Relaxed point defects in ZrSn3O8 (Pmn21)

Each is one defect in a periodic cell, named by the atoms that it adds and removes. Nearby atoms may have rearranged, and its site needn't be the most stable one. Unless it was free, the lattice is the bulk crystal's, which may come from another functional.

Zr in place of one O atom (O95Sn36Zr13, charge +3, atomic moments summing to 0.8 μB), loosely relaxed in r2SCAN:
144
Lattice="0 0 9.5778 9.6436 0 0 0 19.1581 0" pbc="T T T"
Sn 0 6.027 0.016
Sn 3.218 6.03 0.018
Sn 6.426 6.03 0.018
Sn -0.001 10.602 0.023
Sn 3.229 10.704 0.004
Sn 6.413 10.702 0.003
Sn 3.21 15.509 0.036
Sn 6.433 15.508 0.039
O 4.821 0.315 0.901
O 1.594 0.369 0.883
O 8.05 0.368 0.884
O 1.607 5.103 0.933
O 4.822 5.094 0.927
O 8.037 5.103 0.933
O 1.638 9.804 0.961
O 4.821 9.826 0.963
O 8.004 9.804 0.961
O 4.821 14.642 1.017
O 1.419 14.716 1.036
O 8.225 14.709 1.041
O 3.219 2.736 1.437
O 6.424 2.735 1.438
O 0 2.751 1.431
O 9.642 12.074 1.435
O 3.21 12.209 1.44
O 6.428 12.208 1.438
O 3.154 17.05 1.396
O 6.489 17.049 1.396
O -0.001 17.051 1.374
O 0 7.477 1.465
O 3.22 7.456 1.484
O 6.423 7.456 1.484
Zr 4.822 17.902 2.302
Sn 1.613 3.675 2.382
Sn 4.822 3.675 2.389
Sn 8.031 3.675 2.383
Sn 1.613 8.358 2.414
Sn 4.822 8.373 2.415
Sn 8.03 8.358 2.414
Sn 1.596 12.947 2.401
Sn 8.044 12.943 2.395
Sn 4.82 13.107 2.411
Zr 1.68 18.204 2.381
Zr 7.964 18.201 2.382
Zr 0.004 15.51 2.705
O 3.213 4.56 3.337
O 6.431 4.561 3.337
O 0 9.288 3.336
O 3.211 9.292 3.341
O 6.433 9.292 3.341
O 3.188 14.022 3.306
O 6.458 14.022 3.301
O 0 18.871 3.348
O 3.28 18.883 3.339
O 6.364 18.882 3.339
O 0 4.534 3.355
O 1.587 16.349 3.661
O 8.059 16.348 3.66
O 1.625 2.141 3.754
O 8.019 2.141 3.755
O 4.823 2.19 3.811
O 4.823 16.393 3.777
O 1.605 6.922 3.859
O 4.822 6.929 3.86
O 8.039 6.923 3.859
O 1.604 11.634 3.938
O 8.042 11.634 3.935
O 4.823 11.66 3.873
Sn 3.238 15.491 4.736
Sn 6.407 15.49 4.735
Zr 3.238 1.304 4.811
Zr 6.407 1.303 4.811
Zr 0 1.35 4.772
Sn 0 6.019 4.78
Sn 3.217 6.024 4.78
Sn 6.426 6.024 4.78
Sn 0 10.669 4.84
Sn 3.233 10.703 4.821
Sn 6.412 10.703 4.821
Sn 0 15.154 5.539
O 1.591 0.335 5.688
O 4.822 0.329 5.736
O 8.053 0.333 5.688
O 1.607 5.111 5.708
O 4.822 5.104 5.702
O 8.036 5.111 5.708
O 4.822 9.782 5.723
O 1.615 9.832 5.782
O 8.029 9.832 5.781
O 4.823 14.607 5.757
O 1.85 14.5 5.863
O 7.793 14.503 5.865
O 3.173 17.029 6.103
O 6.47 17.03 6.102
O 0 2.774 6.242
O 3.214 2.771 6.243
O 6.43 2.77 6.244
O 0 7.458 6.243
O 0 12.243 6.226
O 3.218 7.447 6.257
O 6.425 7.447 6.257
O 3.274 12.14 6.306
O 6.371 12.14 6.306
O 0 16.945 6.363
Zr 4.822 17.876 7.117
Sn 1.613 3.723 7.181
Sn 4.822 3.719 7.182
Sn 8.031 3.723 7.181
Sn 1.615 8.335 7.189
Sn 8.029 8.335 7.189
Sn 4.821 8.354 7.196
Sn 1.678 12.967 7.231
Sn 7.966 12.968 7.232
Sn 4.822 13.144 7.238
Zr 1.642 18.052 7.151
Zr 8.001 18.051 7.151
O 0.001 14.176 7.826
O 0 4.566 8.146
O 3.217 4.591 8.131
O 6.427 4.591 8.131
O 0 9.25 8.11
O 3.214 9.282 8.117
O 6.431 9.282 8.116
O 0 18.894 8.108
O 3.253 18.856 8.096
O 6.391 18.855 8.097
O 3.196 13.975 8.25
O 6.448 13.974 8.252
O 1.631 2.188 8.543
O 8.012 2.188 8.544
O 4.823 2.203 8.568
O 1.679 16.447 8.579
O 4.823 16.401 8.632
O 7.965 16.445 8.581
O 1.607 6.922 8.66
O 4.822 6.935 8.665
O 8.037 6.922 8.66
O 1.575 11.628 8.706
O 8.068 11.63 8.708
O 4.821 11.658 8.68
Sn 0.001 15.607 9.28
Zr 3.24 1.294 9.529
Zr 6.404 1.293 9.53
Zr 0 1.36 9.485

Zr in place of one O atom (O95Sn36Zr13, charge +5, atomic moments summing to 0.7 μB), loosely relaxed in r2SCAN:
144
Lattice="0 0 9.5778 9.6436 0 0 0 19.1581 0" pbc="T T T"
Zr 6.433 1.283 0.034
Sn 0.035 6.007 0.007
Sn 3.236 6.043 0.028
Sn 6.441 6.013 0.005
Sn 3.237 10.746 0.043
Sn 3.237 15.452 0.061
O 8.075 14.493 0.587
O 1.562 14.498 0.849
O 4.841 0.245 0.932
O 1.604 0.293 0.869
O 8.104 0.318 0.924
O 1.633 5.111 0.935
O 4.845 5.11 0.931
O 1.602 9.827 0.886
O 4.874 9.823 0.875
O 8.057 9.851 0.897
O 4.913 14.539 0.883
O 8.057 5.141 0.957
O 3.237 2.744 1.488
O 0.029 2.773 1.459
O 6.451 2.752 1.483
O 0.047 7.472 1.495
O 3.236 7.496 1.5
O 6.428 7.472 1.497
O 6.458 12.107 1.467
O 9.642 12.114 1.492
O 3.242 12.176 1.538
O 6.669 16.725 1.63
O 9.537 16.734 1.636
O 3.205 16.836 1.574
Zr 1.622 18.019 2.19
Sn 1.636 3.7 2.412
Sn 4.843 3.702 2.409
Sn 8.06 3.691 2.407
Sn 8.059 8.199 2.396
Sn 1.63 8.44 2.387
Sn 4.844 8.442 2.382
Sn 8.042 11.274 2.353
Sn 1.607 13.13 2.402
Sn 4.877 13.139 2.402
Zr 4.82 17.891 2.408
Zr 8.076 14.958 2.471
Zr 8.064 18.178 2.452
O 6.621 9.578 3.191
O 9.502 9.564 3.193
O 0.022 4.608 3.335
O 6.456 4.601 3.344
O 3.24 4.655 3.303
O 3.239 9.425 3.256
O 3.233 14.121 3.261
O 6.436 14.203 3.328
O 0.121 14.286 3.344
O 3.18 18.785 3.298
O 6.4 18.888 3.306
O 0.124 18.797 3.366
O 8.078 2.15 3.765
O 1.635 2.194 3.804
O 4.825 2.198 3.802
O 1.596 7.065 3.899
O 4.882 7.066 3.897
O 1.564 11.743 3.934
O 4.909 11.748 3.936
O 8.057 6.973 3.951
O 8.065 16.447 3.961
O 4.881 16.497 3.954
O 8.061 11.83 4.204
Zr 0.043 1.303 4.798
Zr 3.236 1.264 4.772
Zr 6.436 1.326 4.777
Sn 0.039 6.013 4.814
Sn 6.435 6.008 4.82
Sn 3.239 6.085 4.755
Sn 3.236 10.813 4.763
Sn 3.233 15.535 4.779
Sn 0.055 10.725 4.983
Sn 6.417 10.728 4.989
Sn 6.381 15.547 4.982
Sn 0.042 15.479 5.084
O 1.633 0.343 5.724
O 4.854 0.309 5.682
O 8.05 0.316 5.654
O 1.655 5.11 5.678
O 4.816 5.112 5.682
O 8.064 5.111 5.719
O 1.677 9.785 5.698
O 4.794 9.779 5.691
O 8.058 9.761 5.747
O 1.688 14.545 5.722
O 8.02 14.531 5.717
O 4.781 14.562 5.721
O 6.447 2.769 6.24
O 3.203 17.021 6.233
O 0.025 2.748 6.268
O 3.248 2.732 6.252
O 0.041 7.439 6.286
O 3.237 7.438 6.285
O 6.433 7.438 6.287
O 3.238 12.2 6.271
O 0.047 17.041 6.297
O 6.466 16.997 6.342
O 0.032 12.173 6.398
O 6.431 12.154 6.416
Sn 1.654 3.71 7.165
Sn 4.838 3.704 7.178
Sn 8.052 3.699 7.181
Sn 8.058 8.302 7.184
Sn 1.653 8.352 7.199
Sn 4.82 8.352 7.198
Sn 1.666 13.131 7.209
Sn 8.048 13.147 7.233
Sn 4.808 13.153 7.198
Zr 1.66 18.049 7.212
Zr 4.823 18.013 7.173
Zr 8.051 18.105 7.206
O 0.047 14.208 7.931
O 0.021 9.327 8.038
O 6.453 9.329 8.033
O 6.422 14.153 8.005
O 0.027 4.58 8.122
O 3.244 4.615 8.117
O 6.45 4.619 8.097
O 3.235 9.338 8.111
O 3.234 14.122 8.095
O 6.428 18.934 8.124
O 0.031 18.966 8.115
O 3.258 18.953 8.114
O 1.666 2.232 8.607
O 4.865 2.224 8.634
O 8.017 2.21 8.599
O 8.073 16.576 8.648
O 1.625 6.968 8.694
O 4.847 6.979 8.703
O 8.063 6.984 8.725
O 8.066 11.722 8.69
O 1.675 11.755 8.697
O 4.783 11.753 8.681
O 4.787 16.551 8.744
O 1.685 16.587 8.778
Sn 0.086 10.762 9.427
Sn 6.382 10.773 9.408
Sn 0.06 15.587 9.421
Sn 6.427 15.598 9.425
Zr 0.021 1.403 9.5
Zr 3.272 1.329 9.568

Sn in place of one O atom (O95Sn37Zr12, charge +2), loosely relaxed in r2SCAN:
144
Lattice="0 0 9.5778 9.6436 0 0 0 19.1581 0" pbc="T T T"
Sn 9.642 10.616 0.027
O 1.584 0.321 0.879
O 4.822 0.349 0.948
O 8.06 0.321 0.879
O 1.607 5.114 0.918
O 4.822 5.102 0.907
O 8.036 5.114 0.918
O 1.633 9.801 0.942
O 4.819 9.775 0.915
O 8.007 9.802 0.943
O 1.576 14.547 0.862
O 8.076 14.547 0.881
O 4.822 14.64 0.991
O 3.203 17.052 1.339
O 6.441 17.052 1.339
O 3.258 12.159 1.436
O 6.372 12.153 1.43
O 3.21 2.749 1.455
O 6.434 2.749 1.455
O 0 2.77 1.459
O -0.001 7.476 1.46
O 3.216 7.45 1.482
O 6.426 7.451 1.482
O 9.64 12.117 1.461
O 0.001 16.771 1.609
Sn 1.652 13.008 2.287
Sn 7.979 12.99 2.278
Zr 4.821 17.901 2.314
Sn 1.612 3.695 2.391
Sn 4.822 3.683 2.38
Sn 8.032 3.695 2.39
Sn 1.61 8.357 2.405
Sn 4.821 8.368 2.405
Sn 8.032 8.356 2.405
Sn 4.818 13.137 2.4
Zr 1.67 18.081 2.383
Zr 7.976 18.083 2.382
Sn 0.005 15.312 3.202
O 0 4.586 3.331
O 3.219 4.593 3.322
O 6.425 4.593 3.322
O -0.001 9.32 3.301
O 3.207 9.321 3.302
O 6.436 9.321 3.303
O 3.187 14.023 3.292
O 6.462 14.021 3.283
O 0.001 18.882 3.306
O 3.248 18.883 3.317
O 6.397 18.882 3.316
O 1.739 16.416 3.674
O 7.905 16.412 3.669
O 1.614 2.185 3.787
O 4.823 2.205 3.806
O 8.031 2.184 3.786
O 4.823 16.411 3.81
O 1.605 6.945 3.871
O 8.038 6.945 3.871
O 4.822 6.951 3.871
O 1.591 11.72 3.885
O 4.823 11.688 3.864
O 8.054 11.722 3.884
Zr 0.001 1.301 4.765
Zr 3.229 1.29 4.783
Zr 6.416 1.29 4.784
Sn 0 6.022 4.784
Sn 3.217 6.023 4.784
Sn 6.426 6.023 4.784
Sn 0.001 10.73 4.786
Sn 3.224 10.731 4.777
Sn 6.419 10.73 4.779
Sn 3.231 15.504 4.758
Sn 6.414 15.501 4.755
O 1.604 0.34 5.705
O 4.822 0.323 5.707
O 8.041 0.339 5.705
O 1.606 5.107 5.703
O 4.822 5.106 5.704
O 8.037 5.108 5.703
O 1.604 9.844 5.717
O 4.82 9.779 5.667
O 8.04 9.846 5.716
O 4.823 14.581 5.721
Sn -0.001 15.194 5.805
O 1.907 14.494 5.922
O 7.736 14.491 5.921
O 0 2.757 6.242
O 3.218 2.759 6.241
O 6.425 2.758 6.242
O 0 7.467 6.237
O 3.211 7.456 6.247
O 6.43 7.457 6.245
O 3.164 17.034 6.164
O 6.482 17.034 6.162
O 3.269 12.097 6.302
O 6.375 12.096 6.303
O 0 12.233 6.251
O 0.001 17.069 6.401
Zr 4.823 17.89 7.097
Sn 1.612 3.698 7.173
Sn 4.822 3.698 7.183
Sn 8.032 3.699 7.173
Sn 1.609 8.36 7.16
Sn 4.82 8.373 7.16
Sn 8.033 8.359 7.158
Sn 1.695 12.965 7.236
Sn 7.95 12.964 7.236
Sn 4.823 13.124 7.199
Zr 1.641 18.075 7.215
Zr 8.005 18.072 7.214
O 0.001 14.212 7.831
O 0 4.582 8.122
O 3.214 4.607 8.106
O 6.429 4.607 8.107
O 3.205 9.301 8.077
O 6.438 9.299 8.074
O 9.642 9.291 8.078
O 3.28 18.874 8.128
O 6.367 18.872 8.129
O 0 18.963 8.126
O 3.238 13.939 8.228
O 6.41 13.938 8.233
O 1.634 2.206 8.577
O 4.823 2.212 8.598
O 8.011 2.207 8.578
O 1.604 6.954 8.65
O 8.039 6.954 8.649
O 4.82 11.622 8.642
O 4.825 16.371 8.566
O 1.612 16.462 8.633
O 8.036 16.455 8.635
O 4.821 6.964 8.651
O 1.572 11.646 8.728
O 8.068 11.644 8.727
Zr 0.001 1.356 9.535
Sn 0.004 15.531 9.475
Zr 3.233 1.279 9.561
Zr 6.411 1.279 9.56
Sn 0 6.032 9.574
Sn 3.216 6.037 9.574
Sn 6.427 6.037 9.574
Sn 3.235 10.692 9.564
Sn 6.404 10.686 9.559
Sn 3.223 15.506 9.558
Sn 6.424 15.504 9.563

Sn in place of one O atom (O95Sn37Zr12, charge +4), loosely relaxed in r2SCAN:
144
Lattice="0 0 9.5778 9.6436 0 0 0 19.1581 0" pbc="T T T"
Zr -0.001 1.303 0.016
Zr 3.235 1.284 0.015
Zr 6.404 1.29 0.013
Sn 3.232 6.072 0.032
Sn 6.41 6.072 0.032
Sn 9.643 6.123 0.001
Sn 3.22 10.739 0.01
Sn 6.422 10.738 0.01
Sn 9.642 10.718 0.021
O 1.597 0.243 0.914
O 8.042 0.239 0.905
O 1.588 5.149 0.947
O 8.054 5.149 0.948
O 4.818 14.503 0.89
O 4.821 0.335 0.985
O 4.821 5.125 0.971
O 1.613 9.846 0.962
O 4.821 9.84 0.954
O 8.028 9.846 0.962
O 1.621 14.625 0.973
O 8.02 14.629 0.978
O 3.225 2.758 1.444
O 6.417 2.757 1.448
O 9.642 12.234 1.42
O 0.003 16.946 1.41
O 3.4 16.927 1.374
O 6.231 16.92 1.373
O 9.642 2.742 1.501
O 3.212 7.479 1.5
O 6.43 7.479 1.5
O 9.642 7.502 1.478
O 3.223 12.215 1.46
O 6.418 12.217 1.459
Zr 7.878 17.706 2.041
Zr 1.761 17.715 2.064
Sn 1.642 3.727 2.359
Sn 4.82 3.677 2.43
Sn 8.001 3.728 2.361
Sn 1.607 8.389 2.422
Sn 4.821 8.393 2.42
Sn 8.034 8.389 2.422
Sn 1.62 13.074 2.374
Sn 4.82 13.116 2.413
Sn 8.021 13.075 2.375
Zr 4.824 18.04 2.528
O 9.642 9.289 3.349
O -0.001 14.01 3.272
O 3.201 14.107 3.298
O 6.44 14.108 3.298
O 3.065 18.784 3.3
O 6.586 18.782 3.292
O 3.221 4.559 3.367
O 6.422 4.556 3.369
O 3.209 9.287 3.355
O 6.433 9.286 3.356
O 0 4.274 3.591
O 1.714 2.177 3.735
O 7.935 2.175 3.736
O 4.82 2.077 3.798
O 1.578 6.86 3.833
O 8.064 6.86 3.833
O 4.821 6.93 3.874
O 1.608 11.677 3.862
O 4.821 11.69 3.871
O 8.033 11.678 3.863
O 1.501 16.485 3.872
O 4.822 16.5 3.934
O 8.141 16.488 3.87
Sn 9.618 18.242 4.457
Zr 0.004 1.973 4.73
Zr 3.201 1.198 4.809
Zr 6.439 1.203 4.805
Sn -0.001 6.015 4.848
Sn 3.216 6.038 4.804
Sn 6.426 6.038 4.804
Sn -0.001 10.741 4.782
Sn 3.215 10.74 4.789
Sn 6.427 10.739 4.789
Sn 0.001 15.258 4.819
Sn 3.209 15.496 4.798
Sn 6.433 15.497 4.799
O 4.823 0.183 5.605
O 1.39 0.312 5.603
O 8.242 0.31 5.61
O 4.82 5.064 5.712
O 4.821 9.844 5.721
O 1.6 9.855 5.732
O 8.041 9.855 5.733
O 1.635 14.56 5.744
O 8.008 14.558 5.741
O 1.622 5.09 5.762
O 8.019 5.09 5.762
O 4.821 14.624 5.757
O 9.639 17.038 6.116
O 0 12.237 6.209
O 3.217 12.202 6.231
O 6.424 12.202 6.231
O 3.122 17.018 6.202
O 6.523 17.015 6.208
O 3.171 2.671 6.285
O 6.469 2.671 6.283
O 3.212 7.474 6.257
O 6.429 7.474 6.257
O 9.642 7.468 6.277
O -0.001 2.854 6.418
Zr 4.82 17.828 7.114
Sn 4.82 3.647 7.167
Sn 1.611 8.405 7.187
Sn 4.821 8.403 7.184
Sn 8.03 8.405 7.187
Sn 1.613 13.048 7.182
Sn 8.029 13.046 7.18
Sn 4.82 13.083 7.158
Sn 1.65 3.769 7.313
Sn 7.992 3.769 7.312
Zr 1.647 17.984 7.316
Zr 7.99 17.988 7.326
O -0.001 9.289 8.133
O 3.215 9.315 8.114
O 6.427 9.314 8.114
O 3.197 14.03 8.067
O 6.446 14.031 8.065
O 9.641 14.065 8.055
O 0 18.884 8.137
O 3.26 18.903 8.066
O 6.377 18.904 8.069
O -0.001 4.613 8.208
O 3.272 4.577 8.181
O 6.37 4.575 8.182
O 1.607 2.194 8.645
O 4.819 2.163 8.601
O 8.035 2.194 8.645
O 1.63 6.942 8.642
O 8.012 6.941 8.641
O 4.82 16.359 8.563
O 4.821 6.969 8.666
O 1.599 11.665 8.668
O 4.821 11.682 8.656
O 8.042 11.665 8.667
O 1.607 16.483 8.722
O 8.031 16.492 8.74
Sn 3.243 15.401 9.535
Sn 6.394 15.396 9.536
Sn -0.001 15.403 9.561

Sn in place of one O atom (O95Sn37Zr12, charge +6), loosely relaxed in r2SCAN:
144
Lattice="0 0 9.5778 9.6436 0 0 0 19.1581 0" pbc="T T T"
Sn 0.002 10.765 0.022
Sn 3.216 10.758 0.022
Sn 6.43 10.758 0.022
Sn 0.003 15.383 0.012
Zr 3.242 1.233 0.067
Zr 6.404 1.23 0.068
O 1.616 5.155 0.874
O 8.028 5.155 0.873
O 4.824 14.503 0.906
O 4.822 0.338 1.008
O 4.822 5.089 0.952
O 1.604 9.863 0.958
O 4.823 9.864 0.962
O 8.042 9.863 0.958
O 1.357 0.35 1.066
O 8.289 0.351 1.064
O 1.631 14.749 1.096
O 8.017 14.75 1.096
O 0 2.859 1.339
O 3.439 16.925 1.348
O 6.208 16.925 1.349
O 0.002 12.306 1.417
O 0.003 17.033 1.445
O 0 7.477 1.489
O 3.216 7.476 1.489
O 6.429 7.477 1.489
O 3.201 12.251 1.453
O 6.447 12.251 1.454
O 3.139 2.703 1.554
O 6.505 2.701 1.554
Zr 1.802 17.485 2.194
Zr 7.847 17.485 2.193
Sn 0.002 1.176 2.353
Sn 4.823 3.668 2.402
Sn 1.649 3.885 2.385
Sn 7.995 3.884 2.383
Sn 1.612 8.417 2.404
Sn 4.823 8.413 2.408
Sn 8.033 8.418 2.404
Sn 1.614 13.103 2.423
Sn 4.824 13.09 2.409
Sn 8.035 13.104 2.423
Zr 4.823 18 2.556
O 3.049 18.809 3.221
O 6.598 18.807 3.221
O 0.003 14.064 3.327
O 3.224 14.087 3.315
O 6.425 14.088 3.315
O 0 4.523 3.384
O 0.001 9.271 3.36
O 3.214 9.287 3.352
O 6.432 9.287 3.351
O 3.231 4.483 3.455
O 6.415 4.483 3.455
O 1.314 1.893 3.745
O 8.332 1.891 3.747
O 4.823 2.061 3.742
O 1.621 6.876 3.809
O 4.823 6.903 3.836
O 8.025 6.877 3.81
O 1.606 11.677 3.865
O 4.824 11.677 3.863
O 8.041 11.677 3.865
O 1.594 16.446 3.887
O 8.054 16.448 3.886
O 4.824 16.471 3.918
Zr 3.222 1.205 4.741
Zr 6.423 1.203 4.741
Sn 0 6.118 4.801
Sn 3.229 6.078 4.823
Sn 6.416 6.078 4.823
Sn 0.002 10.744 4.782
Sn 3.218 10.745 4.784
Sn 6.429 10.745 4.784
Sn 0.002 15.398 4.829
Sn 3.239 15.427 4.834
Sn 6.409 15.428 4.834
Zr 0 1.156 5.434
O 4.823 0.252 5.613
O 1.68 0.151 5.679
O 7.965 0.151 5.681
O 1.582 5.08 5.685
O 4.822 5.073 5.713
O 8.063 5.081 5.685
O 1.606 9.856 5.723
O 4.823 9.851 5.72
O 8.04 9.857 5.723
O 1.621 14.604 5.781
O 4.824 14.556 5.763
O 8.026 14.604 5.781
O 3.158 2.699 6.198
O 6.488 2.699 6.197
O 0.002 12.229 6.217
O 3.214 12.205 6.229
O 6.433 12.205 6.229
O 0.002 16.92 6.234
O 3.271 16.969 6.241
O 6.377 16.969 6.242
O 0 7.489 6.277
O 3.214 7.479 6.279
O 6.43 7.479 6.279
O 0.001 2.659 6.65
Sn 4.823 3.629 7.143
Sn 1.611 8.446 7.191
Sn 4.823 8.441 7.189
Sn 8.034 8.446 7.191
Sn 4.824 13.047 7.175
Sn 1.606 13.051 7.171
Sn 8.041 13.051 7.171
Zr 1.662 17.731 7.166
Zr 7.986 17.73 7.166
Sn 1.679 3.85 7.253
Sn 7.965 3.85 7.253
Zr 4.824 17.932 7.286
O 0.002 19.04 7.779
O 3.3 4.586 8.148
O 6.345 4.586 8.148
O 0.001 9.302 8.15
O 3.217 9.321 8.133
O 6.429 9.321 8.133
O 0.002 14.037 8.108
O 3.198 14.024 8.071
O 6.451 14.024 8.071
O 0 4.579 8.204
O 3.151 18.839 8.198
O 6.496 18.838 8.198
O 4.823 2.126 8.648
O 1.751 2.251 8.606
O 7.893 2.25 8.605
O 1.63 6.93 8.594
O 8.015 6.93 8.594
O 4.824 16.376 8.595
O 4.822 6.981 8.652
O 1.607 11.68 8.668
O 4.824 11.684 8.675
O 8.04 11.68 8.668
O 1.596 16.455 8.757
O 8.053 16.455 8.759
Zr 0 1.42 9.018
Sn 0 6.155 9.549
Sn 3.255 15.37 9.534
Sn 6.394 15.37 9.534
Sn 3.242 6.109 9.576
Sn 6.403 6.109 9.575

Sn in place of one O atom (O95Sn37Zr12, charge +3, atomic moments summing to 0.8 μB), loosely relaxed in r2SCAN:
144
Lattice="0 0 9.5778 9.6436 0 0 0 19.1581 0" pbc="T T T"
Sn -0.001 10.622 0.033
O 1.589 0.316 0.887
O 4.822 0.332 0.941
O 8.055 0.315 0.887
O 1.606 5.114 0.922
O 4.822 5.104 0.911
O 8.037 5.114 0.922
O 4.82 9.775 0.91
O 1.548 14.558 0.909
O 8.101 14.558 0.922
O 1.631 9.823 0.956
O 8.01 9.825 0.957
O 4.822 14.618 0.967
O 3.277 12.157 1.424
O 6.359 12.154 1.421
O 3.181 17.019 1.379
O 6.463 17.018 1.379
O 3.211 2.746 1.456
O 6.432 2.745 1.457
O 0 2.764 1.461
O -0.001 7.485 1.454
O 3.214 7.457 1.477
O 6.428 7.458 1.477
O 9.642 12.146 1.49
O 0.001 16.799 1.58
Sn 1.681 12.973 2.285
Sn 7.956 12.964 2.28
Zr 4.822 17.904 2.306
Sn 1.613 3.696 2.392
Sn 4.822 3.686 2.384
Sn 8.031 3.696 2.392
Sn 1.611 8.354 2.405
Sn 4.821 8.366 2.403
Sn 8.032 8.354 2.405
Sn 4.82 13.141 2.401
Zr 1.67 18.104 2.395
Zr 7.976 18.103 2.395
Sn 0.004 15.326 3.095
O 0 4.577 3.337
O 3.218 4.589 3.326
O 6.426 4.589 3.326
O 0 9.323 3.298
O 3.208 9.325 3.299
O 6.436 9.325 3.299
O 3.178 14.041 3.269
O 6.468 14.04 3.264
O 0 18.886 3.311
O 3.255 18.869 3.329
O 6.39 18.868 3.33
O 1.655 16.414 3.744
O 7.992 16.411 3.743
O 1.618 2.176 3.783
O 4.823 2.201 3.808
O 8.027 2.176 3.784
O 4.823 16.409 3.807
O 1.604 6.944 3.871
O 8.039 6.944 3.871
O 4.822 6.951 3.871
O 1.591 11.725 3.89
O 4.822 11.699 3.867
O 8.053 11.727 3.89
Sn 3.227 15.509 4.747
Sn 6.418 15.508 4.744
Zr 0.001 1.317 4.768
Zr 3.231 1.298 4.79
Zr 6.413 1.297 4.79
Sn 0 6.019 4.786
Sn 3.217 6.023 4.785
Sn 6.427 6.023 4.785
Sn 0 10.718 4.785
Sn 3.228 10.724 4.779
Sn 6.416 10.724 4.78
O 1.603 0.339 5.708
O 4.822 0.311 5.709
O 8.041 0.339 5.709
O 1.607 5.107 5.706
O 4.822 5.107 5.707
O 8.037 5.107 5.707
O 4.821 9.782 5.672
O 1.607 9.851 5.721
O 8.037 9.852 5.721
O 4.823 14.578 5.708
O 1.836 14.438 5.81
O 7.806 14.438 5.812
Sn 9.643 15.217 5.856
O 0 2.757 6.246
O 3.219 2.756 6.247
O 6.425 2.756 6.247
O 0 7.472 6.235
O 3.21 7.459 6.245
O 6.432 7.459 6.244
O 3.152 17.005 6.174
O 6.492 17.005 6.173
O 3.272 12.108 6.294
O 6.372 12.108 6.295
O 0 12.217 6.255
O 0.001 17.087 6.362
Zr 4.823 17.88 7.095
Sn 1.612 3.7 7.178
Sn 4.822 3.702 7.186
Sn 8.032 3.7 7.178
Sn 1.608 8.357 7.161
Sn 4.821 8.366 7.16
Sn 8.035 8.356 7.16
Sn 1.69 12.946 7.22
Sn 7.954 12.946 7.221
Sn 4.822 13.133 7.2
Zr 1.648 18.097 7.219
Zr 7.996 18.095 7.218
O 0.001 14.221 7.816
O 0 4.576 8.13
O 3.214 4.601 8.114
O 6.43 4.601 8.114
O -0.001 9.301 8.079
O 3.204 9.307 8.07
O 6.439 9.306 8.069
O 0 18.935 8.142
O 3.284 18.866 8.128
O 6.361 18.865 8.128
O 3.211 13.978 8.182
O 6.435 13.975 8.187
O 1.63 2.191 8.573
O 4.822 2.209 8.6
O 8.014 2.191 8.574
O 4.821 11.642 8.643
O 1.613 16.445 8.619
O 4.824 16.382 8.59
O 8.033 16.441 8.62
O 1.604 6.954 8.652
O 4.822 6.963 8.653
O 8.039 6.954 8.652
O 1.57 11.668 8.747
O 8.071 11.668 8.748
Zr 0 1.357 9.542
Sn 0.002 15.542 9.459
Zr 3.235 1.289 9.563
Zr 6.409 1.288 9.562
Sn 0 6.031 9.576
Sn 3.216 6.036 9.577
Sn 6.428 6.036 9.577
Sn 3.238 10.685 9.558
Sn 6.402 10.682 9.555
Sn 3.219 15.505 9.565
Sn 6.427 15.504 9.568
